Relaxed structures: amorphous SiO2/HfO2 with an oxide layer of 50% B and 50% Na

Each slab has the added oxide between SiO2 below and HfO2 above. Learned potentials melted, quenched and relaxed it. DFT then relaxed only its middle, for up to 12 steps.

A slab (B4Hf24Na4O104Si24), relaxed in r2SCAN:
160
Lattice="10.5 0 0 0 10.5 0 0 0 28" pbc="T T F"
O 5.556 5.339 5.22
O 2.915 6.08 5.247
O 4.749 7.971 5.341
O 3.831 10.454 5.26
O 6.627 9.704 5.364
O 1.243 9.675 5.495
Si 4.431 6.442 5.726
O 7.293 3.114 5.773
O 9.223 9.119 5.763
Si 5.069 9.499 5.8
O 1.045 4.351 5.881
O 0.517 7.113 5.879
Si 2.395 0.167 6.058
O 1.891 1.73 6.113
Si 1.555 5.878 6.137
O 9.864 2.401 6.184
Si 6.113 4.17 6.219
Si 0.204 8.68 6.271
Si 7.862 9.688 6.441
Si 0.844 2.901 6.617
O 4.822 3.277 6.691
Si 8.362 2.306 6.75
O 8.015 0.734 6.929
O 4.457 6.346 7.34
O 5.171 9.845 7.399
O 2.683 10.059 7.545
O 6.718 4.893 7.558
O 1.917 5.953 7.718
O 7.599 8.615 7.656
O 0.293 8.938 7.878
O 8.348 3.036 8.221
O 0.941 3.118 8.231
Si 4.509 2.993 8.271
Si 3.371 5.82 8.403
Si 4.021 10.445 8.38
O 3.85 1.557 8.47
Si 7.117 3.914 8.801
O 3.652 4.265 8.82
O 5.883 2.916 9.122
Si 7.623 8.52 9.275
Si 0.186 8.644 9.454
O 3.51 6.846 9.618
O 6.783 7.258 9.8
O 9.14 8.358 9.814
O 4.102 9.791 9.797
Si 0.808 3.199 9.86
O 0.988 7.352 9.971
O 7.03 9.832 10.044
O 7.398 4.766 10.139
O 1.31 4.736 10.206
O 0.713 9.985 10.165
O 1.674 1.919 10.497
O 9.928 3.129 10.718
Si 6.587 6.012 10.811
O 5.032 5.714 11.032
Si 1.416 6.17 10.977
B 3.961 6.702 10.982
Si 1.299 0.495 11.271
Si 4.051 9.584 11.383
Si 6.932 10.087 11.643
Na 3.211 3.819 11.732
O 2.853 6.11 11.724
O 4.238 8.012 11.663
O 2.68 10.342 11.888
O 5.356 10.368 12.031
O 7.961 0.738 12.082
Si 10.148 3.584 12.323
O 7.119 6.283 12.309
O 0.58 6.567 12.333
O 0.177 0.597 12.455
O 9.357 5.001 12.544
O 7.357 8.822 12.548
O 1.175 3.584 12.721
B 9.873 6.205 12.824
Si 9.202 1.001 13.116
O 9.264 2.604 13.273
Si 7.621 7.425 13.306
O 9.218 7.156 13.581
Na 2.438 6.747 13.794
O 8.969 0.385 14.57
Na 5.604 9.477 14.604
Na 1.121 2.501 14.697
O 7.034 7.54 14.785
O 3.612 0.132 15.005
O 3.187 8.219 15.223
O 2.367 4.87 15.326
O 10.471 4.362 15.396
B 2.859 9.55 15.39
B 1.031 5.181 15.602
O 0.72 6.384 16.238
Hf 8.376 7.82 16.334
O 1.898 9.925 16.324
O 7.674 2.447 16.446
O 7.251 9.572 16.362
Hf 8.739 0.584 16.61
O 10.189 2.099 16.639
O 4.917 2.402 16.592
O 5.093 5.848 16.57
O 8.134 5.78 16.66
O 9.803 9.253 16.673
Hf 8.996 3.932 16.787
Hf 3.795 4.184 16.768
Hf 3.586 0.794 17.032
O 2.429 2.635 17.006
Hf 3.756 7.417 17.087
O 4.574 9.348 17.061
O 2.804 5.502 17.875
Hf 6.341 2.404 18.114
O 7.391 7.706 18.078
Hf 0.816 9.408 18.08
Hf 0.898 2.169 18.22
Hf 6.475 5.809 18.153
Hf 0.954 6.152 18.233
O 2.174 7.886 18.208
Hf 6.229 9.462 18.177
O 7.434 0.656 18.285
O 7.567 4.068 18.415
O 10.436 4.186 18.401
O 2.144 0.562 18.484
O 10.094 0.574 18.621
O 4.93 0.762 18.641
O 4.985 4.12 18.576
O 5.005 7.489 18.685
O 10.178 7.65 18.673
O 0.859 2.389 20.302
O 6.109 2.389 20.3
O 0.861 5.889 20.304
O 6.111 5.891 20.301
O 0.864 9.384 20.306
O 6.111 9.387 20.302
O 3.583 2.397 20.495
O 8.832 2.388 20.494
O 3.581 5.9 20.497
O 8.833 5.892 20.498
O 3.583 9.394 20.497
O 8.835 9.389 20.497
Hf 4.698 0.645 20.783
Hf 9.949 0.639 20.784
Hf 4.698 4.148 20.783
Hf 9.948 4.14 20.784
Hf 4.7 7.646 20.786
Hf 9.952 7.641 20.789
Hf 2.112 2.395 21.886
Hf 7.36 2.388 21.884
Hf 2.112 5.896 21.889
Hf 7.363 5.89 21.886
Hf 2.115 9.393 21.89
Hf 7.364 9.389 21.886
O 0.817 0.645 22.259
O 3.259 0.647 22.308
O 6.065 0.643 22.258
O 8.508 0.639 22.308
O 0.816 4.146 22.259
O 3.259 4.147 22.31
O 6.066 4.144 22.258
O 8.508 4.137 22.307
O 0.821 7.64 22.265
O 3.264 7.647 22.316
O 6.071 7.641 22.26
O 8.513 7.641 22.314

A slab (B4Hf24Na4O104Si24), relaxed in r2SCAN:
160
Lattice="10.5 0 0 0 10.5 0 0 0 28" pbc="T T F"
O 7.792 6.409 5.114
O 9.318 0.576 5.227
O 5.131 6.697 5.222
O 4.4 3.028 5.304
O 6.5 4.325 5.267
O 0.735 9.336 5.251
O 9.634 3.344 5.398
O 1.735 3.892 5.489
O 2.828 7.731 5.511
O 7.236 1.981 5.552
O 10.344 5.91 5.605
Si 6.416 5.857 5.688
Si 8.843 1.992 5.888
Si 5.953 2.95 5.869
O 9.013 8.357 5.867
Si 0.259 4.372 6.008
Si 9.833 9.723 5.964
Si 9.035 6.769 6.069
Si 2.049 9.017 6.109
Si 3.193 3.701 6.217
O 2.794 10.474 6.216
Si 3.943 6.858 6.324
O 3.531 5.275 6.698
O 3.059 2.506 7.339
O 6.294 5.914 7.318
O 9.304 1.963 7.457
O 5.747 2.725 7.458
Si 2.815 0.906 7.569
O 0.318 4.396 7.636
O 8.743 6.346 7.642
O 4.352 7.884 7.561
O 1.593 8.544 7.591
O 9.842 10.011 7.564
Si 10.226 0.905 8.291
O 1.346 0.961 8.26
Si 7.461 5.685 8.42
O 3.918 0.04 8.454
O 7.516 4.09 8.737
Si 4.29 8.966 8.808
Si 6.422 2.924 8.906
O 1.484 6.362 8.985
Si 0.668 4.979 9.116
Si 1.691 7.956 9.083
O 7.112 1.646 9.603
O 1.592 3.764 9.682
O 3.132 8.302 9.73
O 5.615 9.054 9.697
O 9.602 0.84 9.759
O 6.981 6.403 9.776
O 5.255 3.462 9.855
O 0.66 8.721 10.038
O 9.986 5.332 10.25
Si 8.187 0.921 10.57
O 7.577 9.999 11.05
Si 1.932 3.448 11.226
Si 6.1 9.294 11.245
Si 6.615 6.245 11.35
Si 5.033 3.546 11.452
O 3.454 3.044 11.584
Si 0.377 8.77 11.626
Si 9.55 6.045 11.675
O 0.9 2.322 11.753
O 5.418 5.171 11.764
O 9.689 7.658 11.756
O 8.736 1.738 11.889
O 1.831 4.93 11.884
O 6.221 7.739 11.87
O 8.001 5.695 12.02
O 10.445 10.252 12.045
O 5.165 10.183 12.183
Si 10.255 1.335 12.384
O 5.759 2.493 12.375
O 1.618 8.283 12.577
O 10.404 5.565 13.002
B 1.254 5.279 13.067
Hf 4.477 1.145 13.525
O 2.445 10.347 13.496
B 2.307 8.974 13.603
Na 3.922 6.611 13.653
O 10.305 1.476 13.976
O 2.013 5.298 14.191
Na 7.688 2.444 14.44
O 2.692 2.195 14.454
O 2.793 8.297 14.665
O 5.409 2.343 14.921
Hf 1.3 0.686 15.038
Na 10.168 6.412 15.132
O 4.742 10.489 15.069
O 10.42 4.178 15.442
Hf 1.899 3.734 15.512
O 0.536 9.456 15.582
Hf 4.63 1.444 16.482
O 0.863 2.011 16.548
O 8.447 2.127 16.657
O 8.607 7.338 16.676
O 2.832 0.315 16.806
O 3.569 3.446 16.768
O 4.405 7.73 16.779
Hf 2.644 8.668 16.758
Na 6.44 9.018 16.797
O 1.164 7.224 16.873
Hf 9.781 3.55 17.194
Hf 9.982 8.781 17.232
O 7.905 4.515 17.355
O 1.475 4.258 17.502
O 6.037 0.668 17.581
O 8.547 9.976 17.694
B 2.884 3.844 17.994
Hf 7.843 1.203 18.245
B 6.838 4.135 18.154
O 1.02 9.793 18.161
Hf 1.322 1.204 18.419
O 6.093 5.238 18.407
Hf 8.181 6.421 18.38
O 9.92 5.196 18.517
Hf 1.256 6.11 18.536
Hf 4.686 6.691 18.474
O 3.24 5.137 18.571
O 10.02 2.202 18.824
O 6.682 2.951 18.787
O 2.868 7.744 18.842
O 2.78 2.66 18.852
O 6.481 7.704 18.856
O 9.915 7.656 18.936
O 1.189 6.575 20.547
O 4.69 6.576 20.547
O 8.191 6.576 20.549
O 1.189 1.323 20.555
O 4.686 1.324 20.555
O 8.187 1.325 20.557
O 1.189 3.85 20.745
O 4.686 3.85 20.742
O 8.188 3.852 20.744
O 1.189 9.102 20.745
O 4.694 9.103 20.744
O 8.192 9.104 20.741
Hf 2.937 2.733 21.037
Hf 6.436 2.736 21.034
Hf 9.937 2.735 21.036
Hf 2.941 7.987 21.027
Hf 6.442 7.987 21.028
Hf 9.939 7.987 21.03
Hf 1.19 0.07 22.139
Hf 4.691 0.071 22.138
Hf 8.191 0.071 22.138
Hf 1.19 5.323 22.132
Hf 4.688 5.323 22.13
Hf 8.189 5.324 22.132
O 2.937 1.363 22.513
O 6.434 1.368 22.511
O 9.941 1.366 22.511
O 2.938 6.616 22.5
O 6.439 6.619 22.502
O 9.942 6.617 22.504
O 2.939 4.173 22.562
O 6.437 4.178 22.556
O 9.938 4.176 22.559
O 2.942 9.421 22.558
O 6.444 9.424 22.56
O 9.937 9.422 22.563

A slab (B4Hf24Na4O104Si24), relaxed in r2SCAN:
160
Lattice="10.5 0 0 0 10.5 0 0 0 28" pbc="T T F"
O 3.676 7.601 5.037
O 3.082 10.198 5.17
O 2.122 2.226 5.333
O 2.661 4.949 5.327
O 5.307 5.463 5.252
O 0.123 4.007 5.528
O 5.762 9.239 5.543
Si 3.829 6.07 5.633
Si 4.127 9.036 5.715
O 0.396 0.261 5.761
O 7.866 4.524 5.785
O 7.292 7.121 5.777
O 8.358 9.813 5.84
Si 1.979 0.696 5.909
O 8.884 2.026 5.886
Si 1.704 3.715 5.89
Si 6.698 5.622 6.132
Si 9.169 3.607 6.21
Si 7.172 8.71 6.209
Si 9.377 0.523 6.338
O 3.804 6.419 7.216
O 4.008 9.13 7.332
O 2.336 0.606 7.504
O 1.901 3.538 7.492
O 6.119 5.39 7.684
O 9.402 3.874 7.795
O 7.287 8.563 7.843
O 9.405 0.626 7.965
O 8.967 6.445 8.079
Si 3.455 10.267 8.328
Si 4.685 5.792 8.407
Si 9.754 5.168 8.7
O 0.86 5.498 8.753
Si 8.414 7.812 8.754
O 4.608 0.813 8.85
Si 2.034 4.353 8.872
O 3.615 4.716 9.025
O 9.6 8.84 9.113
Si 9.466 10.436 9.429
O 2.727 9.522 9.559
O 5.027 6.73 9.668
O 7.742 7.356 10.127
O 1.588 3.577 10.219
O 9.372 4.91 10.207
O 0.242 0.342 10.324
O 8.194 0.298 10.352
Si 4.753 1.161 10.46
O 3.659 2.262 10.836
O 6.17 1.734 10.861
Si 3.123 9.362 11.117
Si 4.737 6.856 11.262
O 4.396 10.33 11.348
O 8.465 2.748 11.393
Si 7.621 1.351 11.477
Si 2.311 2.841 11.467
O 3.478 7.843 11.454
Si 8.761 4.303 11.565
Si 7.518 6.916 11.651
O 7.494 5.29 11.825
Si 0.643 0.327 11.898
O 4.328 5.458 11.931
Na 0.597 6.607 11.959
O 6.035 7.451 12.018
O 1.378 1.736 12.141
O 1.837 9.679 12.053
O 8.756 7.523 12.476
O 10.007 4.557 12.6
O 2.599 3.75 12.751
O 7.585 0.832 12.977
O 10.121 0.06 13.065
Si 3.393 5.086 13.207
O 2.294 6.232 13.481
B 9.13 7.594 13.834
B 9.77 4.506 13.98
O 10.432 7.298 14.067
O 8.471 4.314 14.317
Na 1.398 9.419 14.423
Hf 8.761 0.61 14.642
O 4.138 4.73 14.568
O 0.291 4.67 14.846
O 8.208 7.945 14.751
Na 1.784 3.009 15.278
Hf 1.353 6.339 15.274
O 10.075 1.936 15.493
O 7.367 2.176 15.562
O 10.053 9.813 15.601
O 6.385 5.979 15.657
O 3.208 7.277 15.867
Hf 7.496 4.224 16.006
O 7.322 10.427 16.016
Hf 4.484 5.688 16.303
O 0.83 8.008 16.393
B 10.194 8.787 16.433
B 6.954 1.183 16.45
Hf 7.481 7.489 16.577
O 2.276 4.984 16.695
O 8.635 5.786 16.822
Si 9.98 2.198 17.102
O 5.513 4.02 17.055
O 5.694 8.112 17.239
O 9.046 3.52 17.328
O 2.44 10.08 17.293
O 9.194 8.513 17.385
O 6.33 1.504 17.612
Hf 2.717 8.131 17.699
O 9.11 1.054 17.835
O 0.977 2.169 17.762
Na 5.215 10.258 18.129
O 4.043 6.383 18.261
O 1.473 6.989 18.65
Hf 5.351 2.911 18.732
Hf 2.078 5.153 18.735
O 7.35 6.627 18.725
Hf 2.039 0.76 18.763
O 3.839 1.527 18.804
Hf 8.787 5.079 18.764
Hf 8.972 9.955 18.848
Hf 5.584 7.444 19.133
O 7.224 3.923 19.303
O 3.754 4.077 19.328
O 0.219 4.484 19.264
O 3.903 8.844 19.282
O 7.146 9.246 19.33
O 0.398 9.795 19.296
O 2.02 0.262 20.928
O 5.52 0.265 20.923
O 9.011 0.264 20.925
O 2.022 5.514 20.933
O 5.525 5.516 20.934
O 9.014 5.515 20.936
O 2.025 2.985 21.121
O 5.521 2.988 21.127
O 9.02 2.988 21.124
O 2.023 8.235 21.124
O 5.526 8.234 21.127
O 9.022 8.234 21.124
Hf 0.273 4.101 21.413
Hf 3.773 4.101 21.415
Hf 7.271 4.105 21.418
Hf 0.272 9.35 21.41
Hf 3.775 9.349 21.408
Hf 7.273 9.351 21.408
Hf 2.022 1.512 22.511
Hf 5.521 1.51 22.511
Hf 9.019 1.514 22.51
Hf 2.024 6.764 22.516
Hf 5.525 6.763 22.521
Hf 9.022 6.765 22.52
O 0.265 0.217 22.881
O 3.775 0.215 22.881
O 7.268 0.217 22.882
O 0.274 2.658 22.934
O 3.77 2.657 22.94
O 7.271 2.659 22.941
O 0.274 5.467 22.888
O 3.773 5.467 22.89
O 7.27 5.468 22.898
O 0.273 7.91 22.939
O 3.774 7.909 22.939
O 7.276 7.912 22.943

A slab (B4Hf24Na4O104Si24), relaxed in r2SCAN:
160
Lattice="10.5 0 0 0 10.5 0 0 0 29" pbc="T T F"
O 2.317 4.683 5.436
O 4.77 3.497 5.63
O 10.159 4.002 5.599
O 4.715 6.122 5.707
O 7.372 3.883 5.989
Si 3.841 4.795 6.029
O 1.594 2.268 6.21
Si 1.159 3.825 6.225
O 6.919 7.622 6.241
O 6.469 1.469 6.462
Si 6.066 3.047 6.513
O 2.811 0.039 6.583
Si 8.874 3.632 6.55
O 8.157 9.908 6.583
Si 5.41 7.195 6.717
O 8.982 2.022 6.844
O 4.389 8.449 6.785
O 9.612 7.793 6.997
Si 7.846 0.887 7.139
Si 8.081 8.376 7.125
Si 2.26 1.358 7.359
Si 3.17 9.232 7.476
O 3.602 4.779 7.628
O 1.856 8.238 7.643
O 1.033 4.197 7.812
O 8.996 4.578 7.873
O 5.712 3.369 8.085
Si 0.318 7.854 8.118
O 3.384 2.216 8.171
O 5.585 6.609 8.232
O 1.217 0.791 8.462
Si 4.162 3.597 8.57
O 7.768 0.681 8.725
Si 10.361 4.846 8.726
O 7.567 8.204 8.684
O 0.245 6.421 8.892
O 3.718 9.927 8.852
O 10.392 9.069 9.094
Si 6.746 6.865 9.351
Si 0.174 0.188 9.58
O 9.898 1.695 9.826
O 7.412 5.408 9.938
O 4.135 4.125 10.058
Si 7.09 1.012 10.175
O 6.893 2.624 10.207
O 10.46 4.357 10.209
O 5.632 0.327 10.35
Si 4.12 10.246 10.432
O 6.091 7.509 10.632
Si 10.139 2.91 10.892
Si 7.318 4.024 10.917
O 3.179 0.919 11.148
O 0.174 10.251 11.155
O 8.053 0.44 11.339
O 4.034 8.858 11.319
O 1.097 2.634 11.526
O 8.737 3.467 11.604
Si 4.448 4.501 11.6
O 4.153 6.103 11.82
Na 10.305 6.464 11.821
Si 4.971 7.571 11.795
O 6.054 4.301 11.944
Si 2.514 2.089 12.122
Si 9.34 10.327 12.151
O 3.563 3.348 12.354
O 8.916 8.892 12.721
O 8.392 5.895 13.052
O 5.806 7.808 13.125
O 9.836 0.958 13.224
O 2.033 1.554 13.564
O 10.455 4.881 13.609
B 9.083 5.081 13.92
Hf 7.694 7.673 13.894
Si 0.625 1.008 14.243
O 2.187 5.07 14.386
B 0.906 4.796 14.596
O 0.991 10.032 14.701
Na 6.298 4.398 14.92
O 8.611 4.604 15.09
O 9.453 7.413 15.113
O 7.095 9.099 15.307
O 0.225 2.036 15.432
O 6.953 6.52 15.46
O 4.32 6.979 15.76
O 2.199 7.836 15.83
O 0.572 4.575 15.988
B 3.5 8.103 16.074
Hf 0.273 8.804 16.101
Hf 2.903 5.59 16.235
B 7.777 9.703 16.365
O 9.084 9.945 16.355
O 4.441 4.401 16.459
Hf 8.97 6.076 16.567
Si 0.334 3.029 16.712
Hf 6.012 7.806 16.736
O 4.193 9.061 16.728
Na 2.897 0.498 16.89
O 0.132 7.071 17.27
O 1.758 2.755 17.45
O 6.934 9.795 17.481
O 7.833 7.353 17.597
O 1.046 9.881 17.604
O 6.918 3.184 17.737
O 9.638 3.144 17.757
O 2.434 5.99 18.114
Hf 5.391 4.29 18.233
O 5.629 6.375 18.28
O 9.242 5.654 18.831
O 4.065 3.224 19.134
Hf 0.701 6.457 19.088
O 9.19 0.906 19.238
Hf 8.131 2.743 19.241
Hf 2.18 3.005 19.439
Hf 7.521 6.564 19.447
O 9.217 8.759 19.427
Hf 0.292 10.033 19.373
Hf 7.644 10.01 19.421
Na 3.846 7.384 19.682
O 1.39 1.23 19.929
O 6.779 1.331 19.888
O 1.167 4.638 19.948
O 6.803 4.659 19.886
O 1.283 8.206 19.909
O 6.551 8.311 19.96
O 2.677 3.001 21.576
O 7.928 2.998 21.579
O 2.673 6.508 21.574
O 7.925 6.497 21.578
O 2.679 9.999 21.572
O 7.93 9.993 21.58
O 0.152 3.001 21.768
O 5.404 3 21.773
O 0.148 6.502 21.768
O 5.4 6.5 21.77
O 0.153 10 21.767
O 5.405 9.999 21.773
Hf 6.52 1.249 22.066
Hf 1.27 1.25 22.057
Hf 1.266 4.753 22.058
Hf 6.517 4.751 22.064
Hf 6.518 8.249 22.063
Hf 1.269 8.251 22.056
Hf 3.933 2.999 23.16
Hf 9.184 2.998 23.161
Hf 3.929 6.501 23.158
Hf 9.182 6.499 23.16
Hf 3.932 9.998 23.157
Hf 9.187 9.996 23.159
O 2.641 1.252 23.529
O 7.893 1.251 23.535
O 2.637 4.755 23.529
O 7.891 4.751 23.534
O 7.891 8.248 23.536
O 2.64 8.256 23.53
O 5.081 1.249 23.586
O 10.333 1.248 23.581
O 5.078 4.75 23.586
O 10.331 4.75 23.583
O 5.08 8.247 23.586
O 10.333 8.25 23.583

A slab (B4Hf24Na4O104Si24), relaxed in r2SCAN:
160
Lattice="10.5 0 0 0 10.5 0 0 0 29" pbc="T T F"
O 1.498 8.148 5.489
O 4.139 8.991 5.619
O 9.318 9.075 5.591
O 3.448 6.298 5.909
O 6.758 9.815 5.858
Si 2.994 7.885 6.092
Si 0.307 8.926 6.28
O 0.81 10.486 6.383
Si 5.265 9.789 6.545
Si 8.231 9.89 6.517
O 5.073 0.924 6.719
O 8.931 0.849 6.908
O 4.364 3.748 6.949
O 0.397 2.699 7.161
Si 3.603 5.219 7.169
Si 0.012 1.104 7.271
Si 4.455 2.186 7.556
O 2.082 4.79 7.6
O 2.825 8.132 7.699
O 10.45 8.149 7.698
O 2.952 1.601 7.754
O 5.263 8.869 7.922
O 8.076 9.159 7.95
Si 1.056 3.74 8.27
O 4.382 6.175 8.277
O 8.307 6.559 8.369
Si 9.045 8.014 8.528
Si 4.171 7.804 8.558
O 0.596 0.721 8.77
O 5.297 2.321 8.955
Si 2.056 1.378 9.088
O 6.665 4.502 9.07
O 10.365 4.466 9.076
O 1.812 2.942 9.456
Si 7.528 5.771 9.563
Si 5.63 3.654 9.942
O 9.299 8.205 10.112
O 4.141 7.698 10.162
O 6.474 6.787 10.262
O 2.719 0.746 10.428
O 4.636 4.843 10.548
Si 10.132 4.883 10.604
Na 6.218 9.605 10.602
O 8.56 5.257 10.691
O 0.5 6.232 10.767
Si 4.993 6.434 10.888
O 6.408 3.038 11.162
Si 10.269 7.574 11.274
O 0.932 8.631 11.612
O 0.004 3.79 11.723
O 7.551 0.897 11.902
Si 3.108 0.513 12.028
O 4.268 9.908 12.025
Si 7.18 2.393 12.395
O 5.04 6.83 12.438
O 9.427 7.242 12.617
O 7.017 9.055 12.711
O 9.646 10.187 12.675
O 3.67 1.848 12.829
O 8.507 3.174 12.826
O 1.783 0.125 12.947
B 9.83 3.425 12.863
Si 0.598 9.517 12.934
Si 8.048 10.268 13.005
O 3.248 5.179 13.547
O 6.178 2.407 13.623
Hf 5.161 9.024 13.669
Si 4.256 6.28 13.893
O 0.024 3.336 14.044
Si 4.766 1.808 14.104
Na 2.385 3.411 14.174
Si 9.85 7.261 14.217
O 0.419 8.546 14.24
O 3.768 7.793 14.345
O 7.877 0.29 14.502
O 0.167 5.911 14.546
O 4.858 0.271 14.559
O 5.568 5.986 14.857
O 8.534 7.293 15.13
O 4.354 2.753 15.326
Si 10.483 4.483 15.282
O 6.147 8.639 15.459
Na 10.343 1.422 15.944
O 9.051 4.334 16.007
Hf 6.78 6.895 16.099
O 1.246 4.073 16.169
O 9.488 9.76 16.345
Hf 7.564 9.94 16.306
Na 2.527 8.857 17.044
Hf 4.728 3.236 17.235
B 10.437 9.364 17.246
O 7.251 1.009 17.396
O 3.034 2.177 17.592
O 6.624 4.074 17.633
O 0.182 8.077 17.58
O 7.425 8.347 17.652
O 0.718 10.422 17.67
O 3.552 4.739 17.776
O 5.703 6.281 17.77
O 10.395 2.589 17.968
Hf 8.84 4.041 18.002
Hf 1.664 3.821 18.226
O 4.097 9.887 18.283
B 6.375 5.216 18.538
O 10.441 5.206 18.47
O 7.774 5.697 18.831
O 2.433 7.548 18.875
O 5.248 2.193 18.963
B 4.966 9.333 19.147
Hf 3.878 6.275 19.229
Hf 0.27 1.035 19.322
Hf 3.468 1.151 19.293
Hf 0.533 6.958 19.259
Hf 7.19 1.367 19.35
O 8.361 2.906 19.541
Hf 7.419 7.574 19.512
O 5.195 8.034 19.518
O 1.828 2.436 19.702
O 8.951 0.175 19.755
O 5.584 5.066 19.766
O 2.095 5.208 19.81
O 9.267 7.767 19.861
O 5.759 10.264 19.854
O 1.943 10.403 19.903
O 0.279 1.113 21.465
O 3.764 1.105 21.459
O 7.284 1.107 21.464
O 0.281 6.362 21.459
O 3.781 6.358 21.463
O 7.263 6.361 21.464
O 3.774 3.829 21.646
O 0.275 3.839 21.662
O 7.269 3.835 21.652
O 0.279 9.085 21.652
O 3.778 9.081 21.654
O 7.281 9.085 21.662
Hf 2.027 4.952 21.943
Hf 5.519 4.954 21.947
Hf 9.022 4.95 21.945
Hf 2.028 10.203 21.945
Hf 5.527 10.196 21.943
Hf 9.031 10.204 21.951
Hf 0.276 2.366 23.048
Hf 3.771 2.365 23.04
Hf 7.272 2.368 23.043
Hf 0.279 7.618 23.042
Hf 3.777 7.615 23.047
Hf 7.276 7.614 23.049
O 2.023 1.074 23.42
O 5.522 1.074 23.407
O 9.029 1.076 23.422
O 2.029 6.325 23.414
O 5.522 6.322 23.425
O 9.024 6.325 23.411
O 2.029 3.517 23.471
O 5.519 3.515 23.471
O 9.018 3.515 23.47
O 2.027 8.767 23.473
O 5.526 8.764 23.474
O 9.032 8.765 23.474

A slab (B4Hf24Na4O104Si24), relaxed in r2SCAN:
160
Lattice="10.5 0 0 0 10.5 0 0 0 28" pbc="T T F"
O 9.98 6.447 5.043
O 8.835 9.25 5.063
O 1.002 4.284 5.389
O 8.344 1.584 5.47
Si 9.176 7.733 5.681
O 4.013 0.08 5.844
O 3.7 4.014 5.806
O 8.813 4.104 5.784
O 5.351 8.254 5.837
O 2.123 1.965 5.909
Si 10.143 5.045 5.883
O 7.734 7.048 5.873
Si 8.335 0.041 5.992
O 6.27 3.27 6.054
Si 2.203 3.553 6.214
Si 7.845 2.907 6.305
O 1.362 9.98 6.268
O 6.756 10.362 6.331
O 5.545 5.747 6.424
Si 2.582 0.539 6.497
Si 5.262 9.753 6.46
Si 5.084 4.227 6.622
Si 6.294 7.138 6.554
O 10.095 8.07 6.978
O 9.394 0.018 7.247
Si 0.196 9.522 7.333
O 10.331 5.324 7.485
O 1.98 3.914 7.802
O 7.871 2.614 7.92
O 4.989 9.603 8.047
O 2.798 0.661 8.096
O 6.611 7.559 8.101
O 4.756 4.007 8.192
Si 0.583 4.335 8.532
O 10.26 2.956 8.705
O 0.914 9.46 8.782
Si 5.974 8.733 8.991
Si 8.721 2.868 9.293
Si 2.119 10.451 9.427
Si 4.649 4.335 9.748
O 7.3 9.31 9.85
O 8.45 4.402 9.856
O 0.733 5.151 9.894
Na 9.392 10.358 10.091
O 6.005 5.044 10.218
O 3.489 5.401 10.158
O 1.389 1.076 10.344
O 5.381 8.039 10.343
O 8.439 1.763 10.364
O 3.059 9.553 10.411
O 4.43 2.951 10.575
Si 7.46 5.221 10.827
O 7.732 6.842 10.877
Si 6.884 8.186 11.036
Si 0.497 4.825 11.456
O 0.316 3.216 11.619
Si 3.251 5.739 11.746
Si 1.197 1.869 11.771
Na 6.842 1.632 11.864
Si 3.3 8.925 11.94
O 3.451 7.314 12.01
O 9.775 5.63 12.081
Si 4.142 3.003 12.211
O 1.768 5.386 12.229
O 2.618 2.322 12.404
O 7.484 4.7 12.38
O 6.881 8.834 12.492
O 4.134 4.633 12.555
O 0.338 0.862 12.728
O 4.624 9.51 12.684
O 2.032 9.404 12.793
O 5.126 2.187 13.091
Si 8.688 5.379 13.267
B 5.739 8.982 13.295
Si 0.878 10.104 13.704
O 8.311 6.723 14.024
O 10.22 9.028 13.984
O 9.307 4.303 14.348
O 5.83 8.666 14.588
Na 3.528 1.811 14.739
Na 9.602 2.158 14.85
O 1.397 0.35 15.017
O 0.344 6.029 15.016
B 10.211 4.851 15.28
B 6.316 7.612 15.396
Hf 9.432 7.779 15.366
O 5.555 6.509 15.47
O 5.325 1.884 16.156
O 7.683 2.061 16.179
O 7.418 7.848 16.223
B 6.453 2.62 16.34
O 10.464 4.21 16.454
O 2.934 4.381 16.657
O 9.702 9.482 16.672
O 2.902 1.692 16.945
O 6.314 3.942 16.859
Hf 4.628 5.45 16.892
O 3.097 9.701 16.933
O 10.161 1.586 16.956
Hf 1.344 0.446 17.106
O 10.192 6.997 17.064
O 3.136 6.853 17.204
O 6.546 10.143 17.214
Hf 1.345 5.697 17.253
Hf 4.691 0.403 17.417
Hf 8.391 0.502 17.388
O 5.865 6.387 18.321
Hf 2.992 3.058 18.44
Hf 10.064 3.062 18.433
Hf 6.756 8.34 18.414
Hf 2.894 8.398 18.47
Hf 9.966 8.301 18.562
O 1.168 9.52 18.563
O 1.275 4.289 18.67
O 4.569 4.318 18.716
O 8.563 4.337 18.666
O 4.818 9.01 18.694
O 1.316 1.726 18.94
Hf 6.674 4.493 18.878
O 8.364 9.544 18.854
O 4.601 1.574 18.976
O 8.503 1.7 18.967
O 1.312 6.987 18.975
O 8.317 7.055 19.045
O 3.082 2.924 20.609
O 6.587 2.928 20.611
O 10.084 2.925 20.606
O 3.098 8.178 20.617
O 6.593 8.179 20.621
O 10.089 8.175 20.618
O 3.089 0.402 20.806
O 6.589 0.405 20.813
O 10.089 0.401 20.8
O 3.089 5.654 20.804
O 6.588 5.655 20.811
O 10.089 5.654 20.804
Hf 1.338 1.519 21.091
Hf 4.838 1.52 21.097
Hf 8.34 1.52 21.094
Hf 1.339 6.77 21.099
Hf 4.84 6.771 21.103
Hf 8.34 6.773 21.104
Hf 3.085 4.184 22.19
Hf 6.587 4.185 22.195
Hf 10.086 4.183 22.189
Hf 3.09 9.436 22.198
Hf 6.59 9.437 22.202
Hf 10.091 9.438 22.196
O 1.337 0.087 22.622
O 4.837 0.087 22.627
O 8.344 0.088 22.624
O 1.335 2.894 22.559
O 4.836 2.894 22.564
O 8.338 2.896 22.563
O 1.338 5.334 22.62
O 4.835 5.334 22.626
O 8.34 5.335 22.624
O 1.342 8.145 22.568
O 4.841 8.147 22.573
O 8.341 8.146 22.576
